Relaxed structures from a DFT study of the aqueous cleavage of the Ge-O bond of GeCl(OH)2-OGeH3 (a cluster model of GeO2) by F⁻; 3 further explicit waters

They can include metastable forms and fragments. Learned potentials proposed many of the starting structures.

The reactants' complex (1 Cl, 1 F, 2 Ge, 11 H and 6 O atoms, charge -1, singlet), relaxed in B3LYP-D4 in a continuum of water:
21
pbc="F F F"
O 0.012 2 1.231
Ge -1.456 1.306 0.527
O -1.76 1.781 -1.139
Cl -3.097 2.092 1.706
O -1.466 -0.46 0.631
Ge -1.023 -1.556 2.038
F 0.254 1.148 -2.522
O -0.053 -1.336 -1.679
O 1.951 1.422 -0.525
O 2.225 -1.348 -0.152
H 0.792 1.812 0.626
H -0.963 1.551 -1.732
H -0.893 -2.928 1.371
H -2.187 -1.477 3.036
H 0.296 -1.04 2.629
H -0.646 -1.154 -0.921
H 0.072 -0.438 -2.085
H 2.18 0.483 -0.341
H 1.367 1.366 -1.329
H 2.957 -1.77 -0.626
H 1.436 -1.454 -0.744

The products' complex (1 Cl, 1 F, 2 Ge, 11 H and 6 O atoms, charge -1, singlet), relaxed in B3LYP-D4 in a continuum of water:
21
pbc="F F F"
O 0.293 -0.154 -1.929
Ge -1.311 -0.683 -1.292
O -2.712 -0.788 -2.405
Cl -0.726 -2.981 -1.73
O 1.965 1.047 -0.092
Ge 2.531 -0.203 1.111
F -1.73 1.071 -0.949
O -0.127 2.636 0.703
O -1.527 -1.059 0.454
O -0.939 0.687 2.59
H 0.784 -0.92 -2.269
H -2.769 -1.676 -2.793
H 3.872 -0.764 0.602
H 1.461 -1.3 1.204
H 2.701 0.575 2.422
H -0.773 2.231 0.092
H 0.707 2.156 0.478
H -1.32 -1.992 0.629
H 1.405 0.627 -0.787
H -0.632 1.46 2.067
H -1.155 0.031 1.894

An intermediate (1 Cl, 1 F, 2 Ge, 11 H and 6 O atoms, charge -1, singlet), relaxed in B3LYP-D4 in a continuum of water:
21
pbc="F F F"
O 0.547 -1.918 0.468
Ge 0.425 -0.307 1.27
O 1.338 0.113 2.758
Cl -1.368 -1.194 2.653
O -0.637 0.908 0.517
Ge -1.96 1.913 1.282
F 1.868 0.256 0.272
O 0.179 -1.791 -2.327
O -0.813 0.816 -2.211
O 2.79 -0.69 -2.165
H -0.106 -2.523 0.856
H 0.813 -0.115 3.542
H -1.568 2.185 2.74
H -1.949 3.186 0.422
H -3.278 1.139 1.15
H 0.273 -1.931 -1.36
H -0.222 -0.893 -2.383
H -0.141 1.417 -2.568
H -0.723 0.892 -1.23
H 2.577 -0.315 -1.287
H 1.954 -1.147 -2.399

An intermediate (1 Cl, 1 F, 2 Ge, 11 H and 6 O atoms, charge -1, singlet), relaxed in B3LYP-D4 in a continuum of water:
21
pbc="F F F"
O 0.765 -0.134 -1.951
Ge -0.892 -0.092 -1.168
O -0.175 -1.727 0.032
Cl -1.565 -1.816 -2.824
O -0.325 1.086 0.121
Ge -1.183 1.475 1.664
F -1.562 1.209 -2.286
O 2.299 1.368 0.509
O -2.504 -0.418 -0.34
O 2.235 -1.295 1.06
H 0.724 -0.729 -2.714
H -0.773 -1.857 0.785
H -1.393 0.181 2.47
H -0.219 2.431 2.389
H -2.518 2.168 1.343
H 2.737 1.547 -0.337
H 1.326 1.318 0.292
H -3.013 -1.04 -0.881
H 2.385 -0.334 0.858
H 0.739 -1.57 0.42
H 2.913 -1.772 0.558

An intermediate (1 Cl, 1 F, 2 Ge, 11 H and 6 O atoms, charge -1, singlet), relaxed in B3LYP-D4 in a continuum of water:
21
pbc="F F F"
O 1.649 0.354 1.347
Ge -0.178 0.557 1.427
O -1.999 0.858 1.292
Cl 0.147 2.985 1.551
O -0.151 0.772 -0.618
Ge -1.661 0.865 -1.68
F -0.22 0.515 3.28
O 1.793 -0.528 -1.883
O -0.389 -1.281 1.26
O 1.096 -2.705 -0.44
H 2.06 1.229 1.409
H -2.178 1.794 1.464
H -2.33 2.199 -1.346
H -1.077 0.839 -3.101
H -2.528 -0.363 -1.388
H 2.67 -0.213 -1.615
H 0.624 0.33 -1.076
H -1.328 -1.509 1.205
H 1.661 -1.38 -1.388
H 0.542 -2.198 0.219
H 1.798 -3.119 0.083

An intermediate (1 Cl, 1 F, 2 Ge, 11 H and 6 O atoms, charge -1, singlet), relaxed in B3LYP-D4 in a continuum of water:
21
pbc="F F F"
O 2.276 -1.281 0.189
Ge 1.097 0.06 0.471
O 0.661 1.284 -0.658
Cl -0.123 -0.122 2.332
O -0.188 -1.314 -0.408
Ge -0.102 -3.154 -0.216
F 2.409 1.008 1.399
O -2.664 -0.424 -0.641
O 1.611 3.72 -0.249
O -1.799 2.113 -0.761
H 3.111 -1.06 0.632
H -1.136 -0.985 -0.483
H 0.931 -3.628 -1.241
H -1.529 -3.615 -0.541
H 0.299 -3.436 1.234
H -2.471 0.554 -0.645
H -3.159 -0.585 0.177
H 2.291 3.644 0.435
H 1.279 2.778 -0.374
H -0.833 1.807 -0.689
H -1.96 2.638 0.037

A reactant or product on its own (1 Cl, 2 Ge, 5 H and 3 O atoms, singlet), relaxed in B3LYP-D4 in a continuum of water:
11
pbc="F F F"
O -0.994 -0.337 2.29
Ge -0.953 -0.44 0.524
O -1.861 -1.93 0.244
Cl -1.999 1.265 -0.34
O 0.66 -0.528 -0.144
Ge 1.703 0.729 -0.987
H -0.511 0.433 2.636
H -1.885 -2.186 -0.693
H 1.731 1.97 -0.084
H 1.052 1.004 -2.349
H 3.057 0.02 -1.094

A reactant or product on its own (1 Cl, 1 F, 1 Ge, 2 H and 2 O atoms, singlet), relaxed in B3LYP-D4 in a continuum of water:
7
pbc="F F F"
O 0.159 -1.599 -0.471
Ge -0.04 0.037 0.123
O 0.767 1.045 -1.062
F 0.764 0.197 1.681
Cl -2.076 0.593 0.515
H -0.258 -2.271 0.095
H 0.684 1.998 -0.881
